Relaxed point defects in Hf5TiN6 (C2/m)

Each is one defect in a periodic cell, named by the atoms that it adds and removes. Nearby atoms may have rearranged, and its site needn't be the most stable one. Unless it was free, the lattice is the bulk crystal's, which may come from another functional.

One Ti vacancy (Hf30N36Ti5), relaxed in r2SCAN:
71
Lattice="3.6502 0 -10.3642 -4.5944 -4.7601 -10.3606 -9.1889 0 -20.7213" pbc="T T T"
Hf -9.203 -3.232 -36.228
Hf -7.375 -3.185 -33.657
N -9.207 -3.179 -32.376
N -6.448 -1.592 -32.379
Hf -11.03 -3.193 -31.078
Hf -5.548 -3.216 -31.048
N -7.401 -3.109 -29.83
Hf -9.166 -3.2 -28.496
Hf -6.451 -1.626 -28.494
N -11.032 -3.172 -27.206
N -5.501 -3.109 -27.159
N -8.287 -1.579 -27.21
N -5.536 0 -27.219
Hf -7.354 -3.216 -25.941
Hf -4.608 -1.528 -25.867
N -9.187 -3.176 -24.602
N -3.696 -3.179 -24.613
N -6.455 -1.592 -24.609
N -3.695 0 -24.547
Hf -5.527 -3.185 -23.332
Hf -8.276 -1.575 -23.312
Hf -2.781 -1.575 -23.296
Ti -5.517 0 -23.341
N -7.366 -3.176 -22.023
N -1.853 -3.168 -22.019
N -4.612 -1.581 -22.015
N -7.35 0 -22.013
N -1.852 0 -22.013
Hf -3.7 -3.232 -20.761
Hf -6.435 -1.567 -20.717
Hf -0.954 -1.544 -20.688
Hf -3.664 0 -20.669
N -2.807 -1.651 -19.469
N -5.52 -3.172 -19.419
N -8.265 -1.579 -19.415
N -5.532 0 -19.418
Hf -7.387 -3.2 -18.128
Hf -1.857 -3.134 -18.134
Hf -4.571 -1.56 -18.136
Ti -7.336 0 -18.11
N -3.693 -3.182 -16.849
N -0.907 -1.651 -16.798
N -6.438 -1.589 -16.845
N -3.761 0 -16.79
Hf -2.76 -1.544 -15.58
Hf -0.049 0 -15.599
Hf -5.523 -3.193 -15.547
Hf -5.56 0 -15.5
N 0.898 -1.581 -14.253
N -1.862 0 -14.254
N -1.86 -3.168 -14.249
N -4.592 -1.584 -14.241
Hf -3.682 -3.185 -12.952
Hf -0.933 -1.575 -12.971
Ti -3.682 0 -12.952
Ti 1.804 0 -12.927
N -2.771 -1.584 -11.662
N -0.019 0 -11.72
Hf 0.895 -1.528 -10.4
Hf -1.804 0 -10.403
Hf 3.647 0 -10.353
N -3.671 -3.182 -9.054
N -0.926 -1.589 -9.058
N -3.603 0 -9.113
N 1.822 0 -9.049
Hf -2.792 -1.56 -7.768
Ti -0.028 0 -7.793
N -1.832 0 -6.485
Hf -0.929 -1.567 -5.186
Hf 1.829 0 -5.193
N -0.013 0 -3.89

One N vacancy (Hf30N35Ti6), relaxed in r2SCAN:
71
Lattice="3.6502 0 -10.3642 -4.5944 -4.7601 -10.3606 -9.1889 0 -20.7213" pbc="T T T"
Hf -9.205 -3.194 -36.259
Ti -10.111 -4.734 -33.69
Hf -7.381 -3.18 -33.683
N -9.211 -3.168 -32.379
N -6.454 -1.581 -32.382
Hf -11.045 -3.201 -31.079
Hf -5.54 -3.211 -31.079
N -7.374 -3.159 -29.785
Ti -11.967 -4.733 -28.487
Ti -6.465 -4.726 -28.528
Hf -9.208 -3.182 -28.491
Hf -6.444 -1.575 -28.488
N -8.284 -4.757 -27.207
N -11.012 -3.189 -27.202
N -5.541 -3.164 -27.211
N -8.285 -1.586 -27.196
N -5.523 -0.024 -27.201
Hf -10.109 -4.754 -25.907
Hf -7.354 -3.218 -25.912
Hf -4.621 -1.564 -25.91
N -6.465 -4.75 -24.586
N -9.189 -3.171 -24.607
N -3.693 -3.171 -24.605
N -6.449 -1.585 -24.599
N -3.695 -0.015 -24.605
Hf -5.523 -3.193 -23.318
Hf -8.282 -1.582 -23.313
Hf -2.779 -1.584 -23.289
N -7.362 -3.17 -22.026
N -1.862 -3.18 -22.032
N -4.624 -1.58 -22.037
N -7.355 -0.007 -22.025
N -1.848 -0.001 -22.037
Hf -0.944 -4.743 -20.71
Hf -3.685 -3.185 -20.714
Hf -6.434 -1.561 -20.717
Hf -0.948 -1.56 -20.696
Hf -3.685 -0.008 -20.719
N -8.274 -4.753 -19.422
N -5.523 -3.174 -19.416
N -8.264 -1.584 -19.425
N -2.777 -1.581 -19.42
N -5.532 -0.003 -19.414
Ti -4.607 -4.741 -18.119
Hf -7.362 -3.195 -18.123
Hf -1.852 -3.184 -18.134
Hf -4.588 -1.58 -18.129
N -6.411 -4.749 -16.851
N -3.71 -3.18 -16.846
N -6.438 -1.586 -16.847
Hf -2.759 -4.742 -15.554
Hf -5.515 -3.209 -15.539
Hf -2.773 -1.576 -15.532
Hf -0.023 -0.005 -15.542
N -1.852 -3.196 -14.216
N -4.602 -1.582 -14.238
N 0.916 -1.587 -14.219
Hf -3.676 -3.177 -12.951
Hf -0.935 -1.577 -12.981
Ti -3.667 -0.006 -12.959
Ti 1.796 -0.008 -12.976
N -2.765 -1.589 -11.66
N -0.017 -0.001 -11.651
Hf 0.905 -1.564 -10.384
Hf -1.861 -0.001 -10.356
N -3.667 -3.179 -9.072
N -0.916 -1.574 -9.059
N 1.805 -0.005 -9.055
Hf -2.749 -1.589 -7.773
Hf -0.945 -1.56 -5.187
N -0.002 -0.009 -3.885
